Relaxed structures: C2/c CaGa4O7(110) on P-3m1 Ge2As2Te5(0001)

2 cells of CaGa4O7(110) on 6 of Ge2As2Te5(0001), with [1-10] along [11-20]; the film is strained by +3.5% and −3.2% in the plane and −0.3% along its normal. The learned potential PET-MAD placed the film on the substrate, for up to three pairs of terminations. DFT then relaxed up to 6 Å on each side of the interface, with the rest of the substrate held and the rest of the film rigid, and the same atoms of each slab alone.

The interface (24 As, 12 Ca, 48 Ga, 24 Ge, 84 O and 60 Te atoms), relaxed in r2SCAN+rVV10:
252
Lattice="-8.222 0 0 2.0555 -10.6807 0 0 0 67.2" pbc="T T F"
Te -4.11 -9.494 6.583
Te 0.001 -9.494 6.583
Te -6.165 -5.933 6.583
Te -2.054 -5.933 6.583
Te -4.11 -2.373 6.583
Te 0.001 -2.373 6.583
As -6.166 -10.679 8.148
As -2.055 -10.679 8.148
As -4.11 -7.119 8.148
As 0.001 -7.119 8.148
As -6.166 -3.559 8.148
As -2.055 -3.559 8.148
Te -6.162 -8.306 9.974
Te -2.051 -8.306 9.974
Te -4.107 -4.746 9.974
Te 0.004 -4.746 9.974
Te -6.162 -1.185 9.974
Te -2.051 -1.185 9.974
Ge -4.111 -9.494 11.672
Ge 0 -9.494 11.672
Ge -6.167 -5.934 11.672
Ge -2.055 -5.934 11.672
Ge -4.111 -2.373 11.672
Ge 0 -2.373 11.672
Te -4.111 -7.12 13.445
Te 0 -7.12 13.445
Te -6.167 -3.56 13.445
Te -2.055 -3.56 13.445
Te -4.111 0 13.445
Te 0 0 13.445
Ge -6.167 -8.307 15.219
Ge -2.055 -8.307 15.219
Ge -4.111 -4.747 15.219
Ge 0 -4.747 15.219
Ge -6.167 -1.187 15.219
Ge -2.055 -1.187 15.219
Te -4.111 -9.494 16.92
Te 0 -9.494 16.92
Te -6.167 -5.934 16.92
Te -2.055 -5.934 16.92
Te -4.111 -2.373 16.92
Te 0 -2.373 16.92
As -4.111 -7.12 18.786
As 0 -7.12 18.786
As -6.167 -3.56 18.786
As -2.055 -3.56 18.786
As -4.111 0 18.786
As 0 0 18.786
Te -6.167 -8.307 20.32
Te -2.055 -8.307 20.32
Te -4.111 -4.747 20.32
Te 0 -4.747 20.32
Te -6.167 -1.187 20.32
Te -2.055 -1.187 20.32
Te -4.111 -9.494 23.456
Te 0 -9.494 23.456
Te -6.167 -5.934 23.456
Te -2.055 -5.934 23.456
Te -4.111 -2.373 23.456
Te 0 -2.373 23.456
As -4.111 -7.12 24.99
As 0 -7.12 24.99
As -6.167 -3.56 24.99
As -2.055 -3.56 24.99
As -4.111 0 24.99
As 0 0 24.99
Te -6.167 -8.307 26.856
Te -2.055 -8.307 26.856
Te -4.111 -4.747 26.856
Te 0 -4.747 26.856
Te -6.167 -1.187 26.856
Te -2.055 -1.187 26.856
Ge -4.111 -9.494 28.557
Ge 0 -9.494 28.557
Ge -6.167 -5.934 28.557
Ge -2.055 -5.934 28.557
Ge -4.111 -2.373 28.557
Ge 0 -2.373 28.557
Te -4.111 -7.12 30.331
Te 0 -7.12 30.331
Te -6.167 -3.56 30.331
Te -2.055 -3.56 30.331
Te -4.111 0 30.331
Te 0 0 30.331
Ge -6.167 -8.307 32.104
Ge -2.055 -8.307 32.104
Ge -4.111 -4.747 32.104
Ge 0 -4.747 32.104
Ge -6.167 -1.187 32.104
Ge -2.055 -1.187 32.104
Te -0.018 -9.528 33.8
Te -6.126 -5.941 33.786
Te -2.015 -5.95 33.769
Te -0.063 -2.348 33.796
Te -4.113 -9.515 33.857
Te -4.142 -2.385 33.868
As -5.972 -10.635 35.484
As -4.018 -0.265 35.608
As -4.267 -6.983 35.726
As -1.999 -3.714 35.734
As -6.208 -3.591 35.734
As 0.005 -6.954 35.815
Te -1.913 -8.223 37.236
Te -2.01 -1.37 37.164
Te -6.171 -1.236 37.153
Te -6.131 -8.227 37.284
Te -4.26 -4.721 37.252
Te 0.012 -4.703 37.469
O -2.844 -5.423 39.302
O -4.224 -0.087 39.352
Ga -2.031 -7.002 39.591
Ga -3.152 -1.501 39.587
O 0.727 -3.898 39.807
O -6.297 -9.402 39.919
O -4.164 -2.892 40.16
O -3.137 -8.14 40.486
Ca -6.316 -2.13 40.529
Ca -5.315 -7.563 40.58
O -0.562 -6.575 40.64
O -1.721 -1.216 40.708
Ga -3.443 -4.472 40.751
Ga -2.479 -9.801 40.863
Ga 0.883 -10.129 41.138
Ga -0.161 -4.764 41.094
O -4.742 -5.497 41.527
O -0.793 -9.366 41.615
O -1.838 -4.04 41.637
O -5.707 -0.232 41.712
Ga -0.37 -7.627 42.182
Ga -1.408 -2.294 42.196
O 0.422 -2.254 42.325
O 1.454 -7.588 42.355
O 1.578 -10.379 42.848
O 0.574 -5.012 42.782
Ga -5.823 -5.108 42.93
Ga -4.825 -10.459 43.002
O -4.339 -8.694 43.484
O -1.486 -7.218 43.543
O -5.358 -3.347 43.451
O -2.515 -1.888 43.56
Ga -6.989 -2.572 43.942
Ga -5.957 -7.899 43.962
Ga -2.717 -8.283 44.379
O -5.527 -6.148 44.449
Ga -3.752 -2.945 44.383
O -6.593 -0.836 44.507
Ca 0.147 -10.636 44.701
Ca -0.88 -5.296 44.701
O -2.032 -9.896 44.887
O -3.06 -4.555 44.887
O 1.283 -8.684 45.227
O 0.255 -3.343 45.227
Ga -4.16 -5.806 45.67
Ga -5.188 -0.466 45.67
O -3.239 -7.363 45.888
O -4.267 -2.023 45.888
O -0.201 -6.399 46.579
O -1.229 -1.058 46.579
Ga 0.721 -7.956 46.797
Ga -0.306 -2.615 46.797
O -3.695 -10.417 47.239
O -4.723 -5.076 47.239
O -0.379 -9.206 47.581
O -1.407 -3.866 47.581
Ca -2.558 -8.464 47.766
Ca -3.585 -3.124 47.766
O -6.128 -7.593 48.029
O -7.155 -2.253 48.029
Ga -0.706 -5.476 48.089
Ga -1.733 -0.135 48.089
Ga -5.662 -5.855 48.562
Ga -6.689 -0.515 48.562
O -1.922 -6.553 48.923
O -2.95 -1.213 48.923
O 1.94 -10.415 48.989
O 0.912 -5.075 48.989
Ga -5.843 -8.671 49.522
Ga -6.87 -3.331 49.522
O -4.001 -8.729 49.65
O -5.029 -3.389 49.65
O -4.844 -6.113 50.197
O -5.871 -0.773 50.197
Ga -3.004 -6.184 50.324
Ga -4.031 -0.843 50.324
O -1.534 -9.779 50.856
O 1.301 -8.299 50.924
O -2.562 -4.438 50.856
O 0.273 -2.958 50.924
Ga -3.183 -9.001 51.282
Ga -4.211 -3.66 51.282
Ga 0.083 -9.378 51.757
O -2.717 -7.262 51.817
Ga -0.944 -4.037 51.757
O -3.745 -1.922 51.817
Ca -6.287 -6.388 52.08
Ca -7.314 -1.048 52.08
O -0.243 -5.647 52.265
O -1.271 -0.307 52.265
O -4.123 -9.776 52.605
O -5.151 -4.436 52.605
Ga -1.344 -6.899 53.049
Ga -2.372 -1.558 53.049
O -0.423 -8.455 53.267
O -1.451 -3.115 53.267
O -5.607 -7.491 53.958
O -6.635 -2.151 53.958
Ga -4.685 -9.048 54.175
Ga -5.713 -3.708 54.175
O -1.907 -6.168 54.618
O -2.935 -0.828 54.618
O -5.785 -10.298 54.96
O -6.813 -4.958 54.96
Ca 0.258 -9.556 55.145
Ca -0.769 -4.216 55.145
O -3.312 -8.685 55.408
O -4.339 -3.345 55.408
Ga -6.112 -6.568 55.468
Ga -7.139 -1.228 55.468
Ga -2.88 -6.939 55.915
Ga -3.908 -1.599 55.915
O 0.897 -7.637 56.317
O -0.131 -2.297 56.317
O -4.504 -6.146 56.368
O -5.532 -0.806 56.368
Ga -3 -9.738 56.918
Ga -4.028 -4.397 56.918
O -1.166 -9.843 57.012
O -2.193 -4.503 57.012
O -2.058 -7.283 57.52
O -3.086 -1.942 57.52
Ga -0.239 -7.219 57.65
Ga -1.267 -1.879 57.65
O -4.151 -9.323 58.253
O 0.219 -5.512 58.295
O -5.179 -3.983 58.253
O -0.808 -0.172 58.295
Ga -0.482 -10.133 58.726
Ga -1.51 -4.793 58.726
Ga -5.3 -10.444 59.127
Ga -6.328 -5.104 59.127
O 0.02 -8.31 59.171
O -1.008 -2.97 59.171
Ca -3.387 -7.431 59.461
Ca -4.415 -2.09 59.461
O -5.604 -6.699 59.618
O -6.632 -1.359 59.618
O -2.563 -5.513 59.913
O -3.591 -0.172 59.913
Ga -6.624 -8.094 60.005
Ga -7.651 -2.753 60.005
O -5.739 -9.471 60.619
O -6.766 -4.13 60.619

The strained slab of C2/c CaGa4O7(110) alone (12 Ca, 48 Ga and 84 O atoms), relaxed in r2SCAN+rVV10:
144
Lattice="-8.222 0 0 2.0555 -10.6807 0 0 0 34.56" pbc="T T F"
O -3.094 -5.393 6.597
O -4.122 -0.051 6.598
Ga -2.221 -6.764 7.234
Ga -3.249 -1.423 7.234
O -6.272 -9.345 7.297
O -7.3 -4.005 7.297
O -3.234 -8.166 7.594
O -4.262 -2.826 7.593
Ca -5.443 -7.433 7.742
Ca -6.471 -2.092 7.742
O -0.629 -6.553 8.037
O -1.656 -1.212 8.037
Ga -2.509 -9.758 8.091
Ga -3.537 -4.418 8.091
Ga 0.902 -10.073 8.481
Ga -0.126 -4.733 8.481
O -0.829 -9.35 8.914
O -1.857 -4.009 8.913
O -4.682 -5.544 8.96
O -5.71 -0.204 8.96
Ga -0.363 -7.644 9.558
Ga -1.391 -2.303 9.558
O 1.456 -7.564 9.683
O 0.428 -2.223 9.683
O 1.58 -10.354 10.193
O 0.552 -5.012 10.194
Ga -4.808 -10.466 10.295
Ga -5.836 -5.126 10.295
O -4.328 -8.713 10.825
O -5.357 -3.373 10.825
O -1.508 -7.222 10.881
O -2.536 -1.882 10.881
Ga -5.946 -7.917 11.29
Ga -6.974 -2.576 11.29
Ga -2.726 -8.293 11.732
Ga -3.753 -2.952 11.732
O -5.527 -6.172 11.812
O -6.555 -0.831 11.812
Ca 0.155 -10.638 12.05
Ca -0.873 -5.297 12.05
O -2.024 -9.897 12.235
O -3.051 -4.556 12.235
O 1.291 -8.685 12.575
O 0.263 -3.345 12.575
Ga -4.152 -5.808 13.018
Ga -5.18 -0.467 13.018
O -3.231 -7.364 13.236
O -4.259 -2.024 13.236
O -0.193 -6.4 13.927
O -1.221 -1.06 13.927
Ga 0.729 -7.957 14.145
Ga -0.298 -2.617 14.145
O -3.687 -10.418 14.587
O -4.715 -5.077 14.587
O -0.371 -9.207 14.93
O -1.399 -3.867 14.93
Ca -2.55 -8.465 15.114
Ca -3.577 -3.125 15.114
O -6.12 -7.594 15.378
Ga -0.698 -5.477 15.437
O -7.147 -2.254 15.378
Ga -1.725 -0.137 15.437
Ga -5.654 -5.857 15.911
Ga -6.681 -0.516 15.911
O 1.948 -10.416 16.337
O -1.914 -6.554 16.271
O 0.92 -5.076 16.337
O -2.942 -1.214 16.271
Ga -5.835 -8.672 16.871
Ga -6.862 -3.332 16.871
O -3.993 -8.731 16.998
O -5.021 -3.39 16.998
O -4.835 -6.114 17.545
O -5.863 -0.774 17.545
Ga -2.996 -6.185 17.672
Ga -4.023 -0.845 17.672
O -1.526 -9.78 18.204
O -2.554 -4.44 18.204
O 1.309 -8.3 18.273
O 0.281 -2.96 18.273
Ga -3.175 -9.002 18.63
Ga -4.203 -3.661 18.63
Ga 0.091 -9.379 19.106
Ga -0.936 -4.039 19.106
O -2.709 -7.263 19.165
O -3.737 -1.923 19.165
Ca -6.279 -6.39 19.428
Ca -7.306 -1.049 19.428
O -0.236 -5.649 19.614
O -1.263 -0.308 19.614
O -4.115 -9.777 19.954
O -5.143 -4.437 19.954
Ga -1.336 -6.9 20.397
Ga -2.364 -1.56 20.397
O -0.415 -8.457 20.615
O -1.443 -3.116 20.615
O -5.599 -7.492 21.306
O -6.627 -2.152 21.306
Ga -4.677 -9.049 21.523
Ga -5.705 -3.709 21.523
O -1.899 -6.17 21.966
O -2.927 -0.83 21.966
O -5.777 -10.3 22.308
O -6.805 -4.959 22.308
Ca 0.266 -9.558 22.493
Ca -0.761 -4.217 22.493
O -3.304 -8.687 22.756
Ga -6.104 -6.569 22.816
O -4.331 -3.346 22.756
Ga -7.131 -1.229 22.816
Ga -2.872 -6.941 23.263
Ga -3.9 -1.6 23.263
O 0.905 -7.638 23.665
O -4.496 -6.147 23.716
O -0.123 -2.298 23.665
O -5.524 -0.807 23.716
Ga -2.992 -9.739 24.266
Ga -4.02 -4.399 24.266
O -1.158 -9.844 24.361
O -2.185 -4.504 24.361
O -2.05 -7.284 24.869
O -3.078 -1.944 24.869
Ga -0.231 -7.22 24.998
Ga -1.259 -1.88 24.998
O -4.143 -9.324 25.601
O 0.227 -5.513 25.643
O -5.171 -3.984 25.601
O -0.8 -0.173 25.643
Ga -0.474 -10.134 26.074
Ga -1.502 -4.794 26.074
Ga -5.292 -10.445 26.475
O 0.028 -8.311 26.519
Ga -6.32 -5.105 26.475
O -1 -2.971 26.519
Ca -3.38 -7.432 26.809
Ca -4.407 -2.092 26.809
O -5.596 -6.7 26.967
O -6.624 -1.36 26.967
O -2.555 -5.514 27.261
O -3.583 -0.174 27.261
Ga -6.616 -8.095 27.353
Ga -7.643 -2.755 27.353
O -5.731 -9.472 27.968
O -6.758 -4.132 27.968
